Relaxed structures from a DFT study of Mo on Al's site at the antiphase boundary on (112) in RuAl (Pm-3m)

They can include metastable forms and reference structures, such as a clean host or a free molecule. Learned potentials proposed many of the starting structures, and made any amorphous part.

A guest at one site (Al79MoRu80), relaxed in r2SCAN:
160
Lattice="8.4377 0 0 0 10.334 0 0 -1.3438 24.4593" pbc="T T T"
Al 2.109 1.094 0.571
Al 6.329 1.094 0.571
Ru 2.11 3.678 0.573
Ru 6.327 3.678 0.573
Al 2.109 6.261 0.571
Al 6.328 6.261 0.571
Ru 2.109 8.843 0.573
Ru 6.328 8.843 0.573
Ru 0 1.942 1.786
Ru 4.219 1.943 1.786
Al 0 4.528 1.78
Al 4.219 4.527 1.785
Ru 0 7.109 1.787
Ru 4.219 7.109 1.788
Al 0 9.693 1.786
Al 4.219 9.693 1.784
Ru 2.11 0.207 3
Ru 6.328 0.207 3
Al 2.11 2.792 2.999
Al 6.328 2.792 2.999
Ru 2.109 5.375 3.003
Ru 6.329 5.375 3.003
Al 2.11 7.959 3.003
Al 6.328 7.959 3.003
Al 0 1.064 4.214
Al 4.219 1.061 4.215
Ru 0 3.648 4.206
Ru 4.219 3.644 4.216
Al 0 6.231 4.221
Al 4.219 6.228 4.219
Ru 0 8.812 4.216
Ru 4.219 8.81 4.214
Ru 2.113 1.92 5.425
Ru 6.325 1.92 5.425
Al 2.109 4.497 5.441
Al 6.329 4.497 5.441
Ru 2.11 7.083 5.433
Ru 6.328 7.083 5.433
Al 2.109 9.668 5.432
Al 6.329 9.668 5.432
Ru 0 0.195 6.641
Ru 4.219 0.188 6.639
Al 0 2.772 6.632
Ru 4.219 5.347 6.643
Ru 0 5.351 6.648
Al 4.219 2.762 6.669
Al 0 7.923 6.655
Al 4.219 7.925 6.652
Al 2.116 1.022 7.851
Al 6.322 1.022 7.851
Ru 2.101 3.602 7.875
Ru 6.337 3.602 7.875
Al 2.107 6.177 7.875
Al 6.331 6.177 7.875
Ru 2.11 8.776 7.855
Ru 6.328 8.776 7.855
Al 0 4.455 9.046
Al 4.219 4.455 9.042
Al 0 9.602 9.003
Al 4.219 9.603 9.015
Ru 0 1.846 9.123
Ru 4.219 1.857 9.136
Ru 0 7.024 9.123
Ru 4.219 7.023 9.1
Al 2.124 7.825 10.215
Al 6.314 7.825 10.215
Al 2.115 2.669 10.252
Al 6.323 2.669 10.252
Ru 2.088 0.07 10.379
Ru 6.35 0.07 10.379
Ru 2.108 5.238 10.426
Ru 6.329 5.238 10.426
Mo 0 0.929 11.526
Al 4.219 0.969 11.472
Al 0 6.091 11.479
Al 4.219 6.162 11.452
Ru 0 8.695 11.494
Ru 4.219 8.754 11.52
Ru 0 3.491 11.562
Ru 4.219 3.596 11.564
Ru 2.099 9.408 12.819
Ru 6.339 9.408 12.819
Ru 2.109 4.192 12.858
Ru 6.329 4.192 12.858
Al 2.105 6.812 12.923
Al 6.332 6.812 12.923
Al 2.105 1.645 12.987
Al 6.333 1.645 12.987
Ru 0 2.515 14.03
Ru 4.219 2.502 13.987
Ru 0 7.676 13.955
Ru 4.219 7.681 13.963
Al 0 -0.084 14.164
Al 4.219 -0.09 14.164
Al 0 5.078 14.171
Al 4.219 5.081 14.164
Ru 2.113 0.717 15.304
Ru 6.324 0.717 15.304
Ru 2.112 5.89 15.268
Ru 6.326 5.89 15.268
Al 2.108 8.467 15.331
Al 6.33 8.467 15.331
Al 2.111 3.297 15.363
Al 6.326 3.297 15.363
Al 0 1.562 16.533
Al 4.219 1.56 16.525
Ru 0 4.141 16.54
Ru 4.219 4.137 16.534
Al 0 6.733 16.505
Al 4.219 6.729 16.51
Ru 0 9.3 16.528
Ru 4.219 9.293 16.529
Al 2.11 -0.18 17.736
Al 6.328 -0.18 17.736
Al 2.112 4.994 17.728
Al 6.326 4.994 17.728
Ru 2.107 7.565 17.741
Ru 6.33 7.565 17.741
Ru 2.11 2.401 17.755
Ru 6.328 2.401 17.755
Ru 0 0.666 18.962
Ru 4.219 0.664 18.961
Al 0 3.25 18.961
Al 4.219 3.252 18.959
Ru 0 5.836 18.956
Ru 4.219 5.836 18.956
Al 0 8.418 18.954
Al 4.219 8.416 18.954
Ru 2.109 -1.06 20.175
Ru 6.328 -1.06 20.175
Al 2.109 1.523 20.175
Al 6.328 1.523 20.175
Ru 2.109 4.112 20.173
Ru 6.329 4.112 20.173
Al 2.11 6.692 20.169
Al 6.328 6.692 20.169
Al 0 -0.208 21.389
Al 4.219 -0.209 21.388
Ru 0 2.377 21.389
Ru 4.219 2.376 21.387
Al 0 4.96 21.386
Al 4.219 4.96 21.387
Ru 0 7.543 21.387
Ru 4.219 7.542 21.387
Ru 2.11 0.641 22.602
Ru 6.328 0.641 22.602
Al 2.109 3.225 22.604
Al 6.328 3.225 22.604
Ru 2.109 5.809 22.6
Ru 6.329 5.809 22.6
Al 2.109 8.391 22.605
Al 6.328 8.391 22.605
Ru 0 -1.096 23.816
Ru 4.219 -1.096 23.816
Al 0 1.488 23.818
Al 4.219 1.488 23.817
Ru 0 4.073 23.814
Ru 4.219 4.073 23.815
Al 0 6.656 23.818
Al 4.219 6.655 23.817

A guest at one site (Al79MoRu80), relaxed in r2SCAN:
160
Lattice="8.4377 0 0 0 10.334 0 0 -1.3438 24.4593" pbc="T T T"
Al 2.109 1.098 0.574
Al 6.328 1.097 0.57
Ru 2.109 3.682 0.573
Ru 6.328 3.681 0.573
Al 2.109 6.268 0.568
Al 6.328 6.265 0.573
Ru 2.109 8.849 0.574
Ru 6.328 8.848 0.576
Ru 0 1.956 1.788
Ru 4.219 1.956 1.788
Al 4.22 4.54 1.786
Al 8.436 4.54 1.786
Ru 0 7.123 1.79
Ru 4.219 7.123 1.79
Al 0 9.707 1.789
Al 4.218 9.707 1.789
Ru 2.109 0.232 3.007
Ru 6.328 0.23 3.003
Al 2.109 2.816 3.005
Al 6.328 2.814 3.005
Ru 2.109 5.402 2.998
Ru 6.328 5.398 3.008
Al 2.109 7.983 3.009
Al 6.328 7.98 3.011
Al 0.001 1.093 4.223
Al 4.217 1.093 4.223
Ru 4.221 3.676 4.217
Ru 8.436 3.676 4.217
Al 0 6.258 4.228
Al 4.219 6.258 4.228
Ru 0 8.841 4.224
Ru 4.219 8.841 4.224
Ru 2.109 1.968 5.441
Ru 6.328 1.956 5.433
Al 2.109 4.551 5.417
Ru 2.109 7.127 5.443
Ru 6.328 7.119 5.444
Al 2.109 9.704 5.44
Al 6.328 9.704 5.437
Al 6.328 4.541 5.452
Al 4.225 2.811 6.649
Al 8.432 2.811 6.649
Ru -0.001 0.233 6.653
Ru 4.22 0.233 6.653
Ru 0.012 5.39 6.663
Ru 4.207 5.39 6.663
Al 0.003 7.971 6.671
Al 4.215 7.971 6.671
Al 2.109 1.054 7.842
Al 6.328 1.049 7.857
Ru 6.328 3.647 7.882
Ru 2.109 3.655 7.907
Al 2.109 6.249 7.89
Al 6.328 6.235 7.89
Ru 2.109 8.837 7.886
Ru 6.328 8.822 7.866
Al 4.233 9.68 9.043
Al 8.424 9.68 9.043
Ru 4.224 1.931 9.11
Ru 8.433 1.931 9.11
Al 4.238 4.543 9.057
Al 8.418 4.543 9.057
Ru 0.002 7.104 9.134
Ru 4.217 7.104 9.134
Al 6.328 7.901 10.247
Mo 2.109 2.71 10.267
Al 6.328 2.733 10.254
Al 2.109 7.894 10.256
Ru 2.109 0.167 10.416
Ru 6.328 0.163 10.434
Ru 2.109 5.318 10.454
Ru 6.328 5.313 10.46
Al 4.228 1.058 11.474
Al 8.428 1.058 11.474
Ru 4.225 3.643 11.54
Ru 8.432 3.643 11.54
Al 0 6.233 11.468
Al 4.219 6.233 11.468
Ru 0 8.839 11.545
Ru 4.219 8.839 11.545
Ru 2.109 9.268 12.818
Ru 6.328 9.265 12.836
Al 2.109 1.537 12.945
Ru 2.109 4.091 12.872
Ru 6.328 4.116 12.861
Al 2.109 6.667 12.949
Al 6.328 6.695 12.946
Al 6.328 1.536 12.953
Ru 0.005 7.614 13.939
Ru 4.214 7.614 13.939
Ru 4.222 2.444 13.951
Ru 8.435 2.444 13.951
Al 4.22 -0.141 14.145
Al 8.437 -0.141 14.145
Al 0.009 5.028 14.145
Al 4.209 5.028 14.145
Ru 2.109 0.643 15.264
Ru 6.328 0.64 15.274
Al 2.109 3.223 15.35
Al 6.328 3.219 15.344
Ru 2.109 5.823 15.289
Ru 6.328 5.808 15.269
Al 2.109 8.394 15.334
Al 6.328 8.387 15.336
Al 0.001 1.509 16.501
Al 4.218 1.509 16.501
Ru 0 4.083 16.523
Ru 4.219 4.083 16.523
Al 4.223 6.679 16.5
Al 8.434 6.679 16.5
Ru 0.001 9.248 16.52
Ru 4.218 9.248 16.52
Al 2.109 -0.227 17.721
Al 6.328 -0.231 17.725
Ru 2.109 2.347 17.74
Ru 6.328 2.345 17.738
Al 2.109 4.936 17.729
Al 6.328 4.938 17.724
Ru 2.109 7.518 17.739
Ru 6.328 7.516 17.738
Ru 0 0.627 18.949
Ru 4.219 0.627 18.949
Al 0 3.211 18.947
Al 4.219 3.211 18.947
Ru 0 5.796 18.948
Ru 4.219 5.796 18.948
Al 0 8.379 18.947
Al 4.219 8.379 18.947
Ru 2.109 -1.089 20.166
Ru 6.328 -1.091 20.169
Al 2.109 1.491 20.167
Al 6.328 1.492 20.166
Ru 2.109 4.077 20.168
Ru 6.328 4.077 20.166
Al 2.109 6.659 20.166
Al 6.328 6.658 20.166
Al 0.001 -0.23 21.382
Al 4.218 -0.23 21.382
Ru 0 2.353 21.382
Ru 4.219 2.353 21.382
Al 0 4.937 21.381
Al 4.219 4.937 21.381
Ru 0 7.521 21.381
Ru 4.219 7.521 21.381
Ru 2.109 0.626 22.599
Ru 6.328 0.626 22.597
Al 2.109 3.21 22.602
Al 6.328 3.21 22.6
Ru 2.109 5.795 22.597
Ru 6.328 5.794 22.599
Al 2.109 8.376 22.601
Al 6.328 8.376 22.603
Ru 0.001 -1.1 23.814
Ru 4.218 -1.1 23.814
Al 0 1.484 23.815
Al 4.219 1.484 23.815
Ru -0.001 4.068 23.814
Ru 4.219 4.068 23.814
Al 0 6.651 23.816
Al 4.219 6.651 23.816

A guest at one site (Al79MoRu80), relaxed in r2SCAN:
160
Lattice="8.4377 0 0 0 10.334 0 0 -1.3438 24.4593" pbc="T T T"
Al 2.109 1.099 0.573
Al 6.328 1.099 0.573
Ru 2.109 3.682 0.573
Ru 6.328 3.682 0.573
Al 2.111 6.267 0.569
Al 6.327 6.267 0.569
Ru 2.11 8.851 0.573
Ru 6.328 8.851 0.573
Ru 0 1.965 1.789
Ru 4.219 1.963 1.789
Al 0 4.549 1.786
Al 4.219 4.547 1.784
Ru 0 7.136 1.775
Ru 4.219 7.131 1.791
Al 0 9.718 1.787
Al 4.219 9.714 1.79
Ru 2.11 0.242 3.008
Ru 6.328 0.242 3.008
Al 2.106 2.825 3.011
Al 6.331 2.825 3.011
Ru 2.113 5.41 3.001
Ru 6.325 5.41 3.001
Al 2.109 7.991 3.01
Al 6.329 7.991 3.01
Al 0 1.109 4.221
Al 4.219 1.107 4.225
Ru 0 3.702 4.225
Ru 4.219 3.689 4.213
Al 0 6.291 4.186
Al 4.219 6.276 4.234
Ru 0 8.864 4.22
Ru 4.219 8.856 4.223
Ru 2.106 1.974 5.447
Ru 6.331 1.974 5.447
Al 2.119 4.556 5.428
Al 6.319 4.556 5.428
Ru 2.1 7.133 5.446
Ru 6.337 7.133 5.446
Al 2.109 9.72 5.45
Al 6.328 9.72 5.45
Al 0 2.817 6.637
Al 4.219 2.81 6.633
Ru 0 5.432 6.649
Ru 0 0.263 6.662
Ru 4.219 0.251 6.659
Ru 4.219 5.404 6.665
Al 0 8.02 6.661
Al 4.219 7.999 6.668
Al 2.118 1.087 7.895
Al 6.32 1.087 7.895
Ru 2.107 3.693 7.88
Ru 6.331 3.693 7.88
Al 2.139 6.287 7.889
Al 6.299 6.287 7.889
Ru 2.106 8.856 7.884
Ru 6.332 8.856 7.884
Mo 0 4.555 8.996
Ru 0 1.964 9.119
Ru 4.219 1.999 9.12
Al 4.219 4.575 9.066
Ru 0 7.136 9.128
Ru 4.219 7.145 9.145
Al 0 9.728 9.057
Al 4.219 9.74 9.059
Al 2.109 2.755 10.278
Al 6.329 2.755 10.278
Al 2.114 7.936 10.265
Al 6.324 7.936 10.265
Ru 2.105 0.186 10.459
Ru 6.333 0.186 10.459
Ru 2.113 5.353 10.458
Ru 6.325 5.353 10.458
Al 0 1.105 11.465
Al 4.219 1.123 11.452
Al 0 6.278 11.472
Al 4.219 6.305 11.477
Ru 0 8.861 11.549
Ru 0 3.7 11.568
Ru 4.219 3.723 11.559
Ru 4.219 8.882 11.558
Ru 2.111 4.053 12.848
Ru 6.326 4.053 12.848
Ru 2.107 9.226 12.841
Ru 6.33 9.226 12.841
Al 2.107 1.473 12.948
Al 6.331 1.473 12.948
Al 2.109 6.644 12.948
Al 6.329 6.644 12.948
Ru 0 2.401 13.949
Ru 4.219 2.412 13.93
Ru 0 7.572 13.932
Ru 4.219 7.58 13.936
Al 0 -0.175 14.143
Al 4.219 -0.169 14.138
Al 0 4.99 14.146
Al 4.219 5 14.146
Ru 2.111 0.606 15.27
Ru 6.326 0.606 15.27
Al 2.111 3.184 15.339
Al 6.326 3.184 15.339
Ru 2.11 5.773 15.269
Ru 6.327 5.773 15.269
Al 2.108 8.353 15.335
Al 6.329 8.353 15.335
Al 0 1.479 16.498
Al 4.219 1.483 16.496
Ru 0 4.051 16.521
Ru 4.219 4.053 16.52
Al 0 6.648 16.494
Al 4.219 6.649 16.496
Ru 0 9.218 16.519
Ru 4.219 9.22 16.518
Al 2.109 -0.256 17.722
Al 6.329 -0.256 17.722
Ru 2.109 2.321 17.736
Ru 6.328 2.321 17.736
Al 2.11 4.91 17.722
Al 6.328 4.91 17.722
Ru 2.109 7.488 17.735
Ru 6.329 7.488 17.735
Ru 0 0.606 18.946
Ru 4.219 0.606 18.946
Al 0 3.189 18.946
Al 4.219 3.189 18.945
Ru 0 5.774 18.945
Ru 4.219 5.774 18.945
Al 0 8.357 18.945
Al 4.219 8.356 18.943
Ru 2.11 -1.107 20.164
Ru 6.328 -1.107 20.164
Al 2.109 1.475 20.165
Al 6.328 1.475 20.165
Ru 2.109 4.06 20.165
Ru 6.328 4.06 20.165
Al 2.109 6.641 20.164
Al 6.329 6.641 20.164
Al 0 -0.242 21.379
Al 4.219 -0.243 21.38
Ru 0 2.341 21.38
Ru 4.219 2.34 21.38
Al 0 4.926 21.379
Al 4.219 4.924 21.378
Ru 0 7.509 21.377
Ru 4.219 7.508 21.379
Ru 2.11 0.618 22.597
Ru 6.328 0.618 22.597
Al 2.109 3.201 22.6
Al 6.328 3.201 22.6
Ru 2.111 5.786 22.596
Ru 6.327 5.786 22.596
Al 2.109 8.368 22.599
Al 6.329 8.368 22.599
Ru 0 -1.103 23.812
Ru 4.219 -1.103 23.814
Al 0 1.481 23.815
Al 4.219 1.481 23.814
Ru 0 4.065 23.813
Ru 4.219 4.064 23.811
Al 4.219 6.648 23.815
Al 0 6.651 23.807

A guest at one site (Al79MoRu80), relaxed in r2SCAN:
160
Lattice="8.4377 0 0 0 10.334 0 0 -1.3438 24.4593" pbc="T T T"
Al 2.116 1.089 0.569
Al 6.321 1.089 0.569
Ru 2.114 3.68 0.569
Ru 6.324 3.68 0.569
Al 2.125 6.275 0.565
Al 6.313 6.275 0.565
Ru 2.106 8.845 0.578
Ru 6.332 8.845 0.578
Ru 0 1.959 1.792
Ru 4.219 1.971 1.78
Mo 0 4.546 1.793
Al 4.219 4.548 1.79
Ru 0 7.134 1.793
Ru 4.219 7.124 1.804
Al 0 9.713 1.79
Al 4.219 9.715 1.79
Ru 2.106 0.246 3.009
Ru 6.332 0.246 3.009
Al 2.125 2.817 3.02
Al 6.313 2.817 3.02
Ru 2.115 5.413 3.017
Ru 6.323 5.413 3.017
Al 2.116 8.002 3.016
Al 6.321 8.002 3.016
Al 0 1.098 4.236
Al 4.219 1.114 4.227
Ru 0 3.685 4.24
Ru 4.219 3.704 4.226
Al 0 6.281 4.242
Ru 0 8.85 4.224
Ru 4.219 8.866 4.232
Al 4.219 6.297 4.256
Ru 2.104 1.978 5.45
Ru 6.333 1.978 5.45
Ru 2.105 7.142 5.449
Ru 6.333 7.142 5.449
Al 2.106 9.729 5.447
Al 6.331 9.729 5.447
Al 2.115 4.559 5.46
Al 6.322 4.559 5.46
Ru 0 0.255 6.665
Ru 4.219 0.261 6.659
Al 0 2.824 6.702
Al 4.219 2.838 6.669
Ru 0 5.419 6.658
Ru 4.219 5.427 6.667
Al 0 8.005 6.678
Al 4.219 8.004 6.675
Al 2.111 1.1 7.901
Al 6.327 1.1 7.901
Ru 2.111 3.695 7.883
Ru 6.327 3.695 7.883
Al 2.107 6.267 7.9
Al 6.33 6.267 7.9
Ru 2.11 8.862 7.877
Ru 6.328 8.862 7.877
Ru 0 1.968 9.136
Ru 4.219 1.972 9.128
Al 0 4.56 9.062
Al 4.219 4.561 9.063
Ru 0 7.138 9.129
Ru 4.219 7.139 9.128
Al 0 9.725 9.061
Al 4.219 9.729 9.058
Al 2.11 2.751 10.257
Al 6.327 2.751 10.257
Al 2.111 7.918 10.254
Al 6.327 7.918 10.254
Ru 2.11 0.17 10.461
Ru 6.328 0.17 10.461
Ru 2.109 5.338 10.461
Ru 6.328 5.338 10.461
Al 0 1.097 11.459
Al 4.219 1.104 11.453
Al 0 6.267 11.454
Al 4.219 6.271 11.453
Ru 0 3.687 11.556
Ru 4.219 3.692 11.556
Ru 0 8.856 11.554
Ru 4.219 8.859 11.556
Ru 2.109 4.06 12.839
Ru 6.329 4.06 12.839
Ru 2.109 9.227 12.837
Ru 6.329 9.227 12.837
Al 2.11 1.482 12.941
Al 6.327 1.482 12.941
Al 2.109 6.649 12.939
Al 6.329 6.649 12.939
Ru 0 2.412 13.935
Ru 4.219 2.413 13.934
Ru 0 7.58 13.933
Ru 4.219 7.58 13.933
Al 0 -0.168 14.139
Al 4.219 -0.168 14.139
Al 0 4.999 14.138
Al 4.219 5 14.138
Ru 2.11 0.612 15.266
Ru 6.328 0.612 15.266
Al 2.109 3.19 15.333
Al 6.329 3.19 15.333
Ru 2.11 5.779 15.265
Ru 6.327 5.779 15.265
Al 2.109 8.357 15.332
Al 6.329 8.357 15.332
Al 0 1.484 16.492
Al 4.219 1.484 16.491
Ru 0 4.056 16.516
Ru 4.219 4.055 16.513
Al 0 6.654 16.485
Al 4.219 6.651 16.491
Ru 0 9.223 16.514
Ru 4.219 9.221 16.516
Al 2.11 -0.253 17.718
Al 6.328 -0.253 17.718
Ru 2.109 2.324 17.731
Ru 6.328 2.324 17.731
Al 2.111 4.914 17.715
Al 6.327 4.914 17.715
Ru 2.11 7.492 17.731
Ru 6.328 7.492 17.731
Ru 0 0.609 18.94
Ru 4.219 0.609 18.942
Al 0 3.192 18.942
Al 4.219 3.192 18.938
Ru 0 5.78 18.929
Ru 4.219 5.776 18.942
Al 0 8.361 18.939
Al 4.219 8.358 18.944
Ru 2.11 -1.106 20.161
Ru 6.328 -1.106 20.161
Al 2.106 1.477 20.163
Al 6.332 1.477 20.163
Ru 2.112 4.064 20.156
Ru 6.326 4.064 20.156
Al 2.11 6.643 20.161
Al 6.328 6.643 20.161
Al 0 4.939 21.348
Al 0 -0.24 21.374
Al 4.219 -0.241 21.377
Ru 4.219 2.341 21.368
Ru 0 2.351 21.38
Al 4.219 4.925 21.383
Ru 0 7.515 21.372
Ru 4.219 7.509 21.378
Ru 2.106 0.62 22.595
Ru 6.332 0.62 22.595
Al 2.116 3.203 22.586
Al 6.322 3.203 22.586
Ru 2.104 5.783 22.594
Ru 6.334 5.783 22.594
Al 2.106 8.368 22.602
Al 6.331 8.368 22.602
Ru 0 -1.097 23.817
Ru 4.219 -1.112 23.809
Al 0 1.474 23.8
Al 4.219 1.46 23.786
Ru 0 4.07 23.802
Ru 4.219 4.05 23.815
Al 4.219 6.643 23.816
Al 0 6.658 23.808

A guest at one site (Al79MoRu80), relaxed in r2SCAN:
160
Lattice="8.4377 0 0 0 10.334 0 0 -1.3438 24.4593" pbc="T T T"
Mo 2.109 1.102 0.575
Al 6.328 1.101 0.574
Ru 2.109 3.688 0.576
Ru 6.328 3.678 0.588
Al 2.109 6.269 0.574
Al 6.328 6.268 0.574
Ru 2.109 8.849 0.576
Ru 6.328 8.858 0.564
Ru 4.224 1.969 1.799
Ru 8.433 1.969 1.799
Al 4.226 4.559 1.795
Al 8.431 4.559 1.795
Ru 0.004 7.137 1.791
Ru 4.215 7.137 1.791
Al 4.234 9.707 1.8
Al 8.422 9.707 1.8
Ru 2.109 0.238 3.025
Ru 6.328 0.256 3.01
Al 2.109 2.832 3.026
Al 6.328 2.848 3.041
Ru 2.109 5.403 3.009
Ru 6.328 5.419 3.016
Al 2.109 7.983 3.019
Al 6.328 7.998 3.012
Al 4.226 1.107 4.241
Al 8.431 1.107 4.241
Ru 0.005 3.689 4.23
Ru 4.214 3.689 4.23
Al 0.002 6.277 4.226
Al 4.216 6.277 4.226
Ru 0.006 8.86 4.23
Ru 4.213 8.86 4.23
Ru 2.109 1.967 5.446
Al 6.328 4.56 5.449
Ru 6.328 7.143 5.449
Al 6.328 9.728 5.444
Ru 6.328 1.977 5.459
Al 2.109 4.559 5.454
Ru 2.109 7.136 5.454
Al 2.109 9.713 5.478
Ru 4.22 0.258 6.665
Ru 8.436 0.258 6.665
Al 0.003 2.837 6.674
Al 4.215 2.837 6.674
Ru -0.001 5.427 6.661
Ru 4.219 5.427 6.661
Al 0 8.005 6.675
Al 4.219 8.005 6.675
Al 2.109 1.1 7.901
Al 6.328 1.1 7.903
Ru 2.109 3.696 7.878
Ru 6.328 3.697 7.877
Al 2.109 6.265 7.902
Al 6.328 6.269 7.899
Ru 2.109 8.86 7.888
Ru 6.328 8.863 7.877
Ru -0.001 1.973 9.128
Ru 4.219 1.973 9.128
Al -0.001 4.561 9.06
Al 4.22 4.561 9.06
Ru 0 7.138 9.129
Ru 4.219 7.138 9.129
Al 4.22 9.728 9.062
Al 8.436 9.728 9.062
Al 2.109 2.751 10.253
Al 6.328 2.753 10.254
Al 2.109 7.916 10.26
Al 6.328 7.919 10.253
Ru 2.109 0.171 10.458
Ru 6.328 0.171 10.46
Ru 2.109 5.338 10.461
Ru 6.328 5.339 10.459
Al 0.001 1.102 11.453
Al 4.218 1.102 11.453
Al 0 6.269 11.454
Al 4.219 6.269 11.454
Ru 0 3.69 11.554
Ru 4.219 3.69 11.554
Ru 0 8.857 11.554
Ru 4.219 8.857 11.554
Ru 2.109 4.06 12.837
Ru 6.328 4.06 12.837
Ru 2.109 9.227 12.838
Ru 6.328 9.227 12.838
Al 2.109 1.481 12.939
Al 6.328 1.481 12.937
Al 2.109 6.648 12.938
Al 6.328 6.648 12.939
Ru -0.001 2.413 13.932
Ru 4.22 2.413 13.932
Ru 0 7.579 13.933
Ru 4.219 7.579 13.933
Al 0 -0.169 14.137
Al 4.219 -0.169 14.137
Al 0 4.998 14.137
Al 4.219 4.998 14.137
Ru 2.109 0.611 15.264
Ru 6.328 0.611 15.262
Al 2.109 3.191 15.327
Al 6.328 3.189 15.332
Ru 2.109 5.778 15.263
Ru 6.328 5.778 15.264
Al 2.109 8.356 15.332
Al 6.328 8.355 15.331
Al 4.22 1.484 16.488
Al 8.437 1.484 16.488
Ru 0 4.055 16.514
Ru 4.219 4.055 16.514
Al -0.001 6.651 16.49
Al 4.22 6.651 16.49
Ru 0 9.221 16.514
Ru 4.219 9.221 16.514
Al 2.109 -0.254 17.716
Al 6.328 -0.253 17.714
Ru 2.109 2.326 17.72
Ru 6.328 2.324 17.732
Al 2.109 4.915 17.715
Al 6.328 4.913 17.718
Ru 2.109 7.49 17.729
Ru 6.328 7.491 17.732
Ru 4.221 0.61 18.936
Ru 8.436 0.61 18.936
Al 0 3.191 18.941
Al 4.219 3.191 18.941
Ru 0 5.775 18.94
Ru 4.219 5.775 18.94
Al 0.004 8.359 18.942
Al 4.215 8.359 18.942
Al 2.109 1.489 20.133
Ru 2.109 -1.097 20.164
Ru 6.328 -1.107 20.152
Al 6.328 1.475 20.167
Ru 2.109 4.068 20.157
Ru 6.328 4.061 20.162
Al 2.109 6.645 20.158
Al 6.328 6.643 20.162
Al 4.226 -0.241 21.365
Al 8.431 -0.241 21.365
Ru 0.005 2.338 21.376
Ru 4.214 2.338 21.376
Al 0.003 4.924 21.38
Al 4.216 4.924 21.38
Ru 0.004 7.51 21.377
Ru 4.215 7.51 21.377
Ru 2.109 0.624 22.585
Ru 6.328 0.605 22.599
Al 2.109 3.212 22.592
Al 6.328 3.196 22.601
Ru 2.109 5.791 22.6
Ru 6.328 5.776 22.592
Al 6.328 8.347 22.571
Al 2.109 8.362 22.584
Ru 4.223 -1.106 23.809
Ru 8.433 -1.106 23.809
Al 4.234 1.489 23.808
Al 8.422 1.489 23.808
Ru 0.004 4.06 23.816
Ru 4.215 4.06 23.816
Al 4.225 6.638 23.811
Al 8.431 6.638 23.811
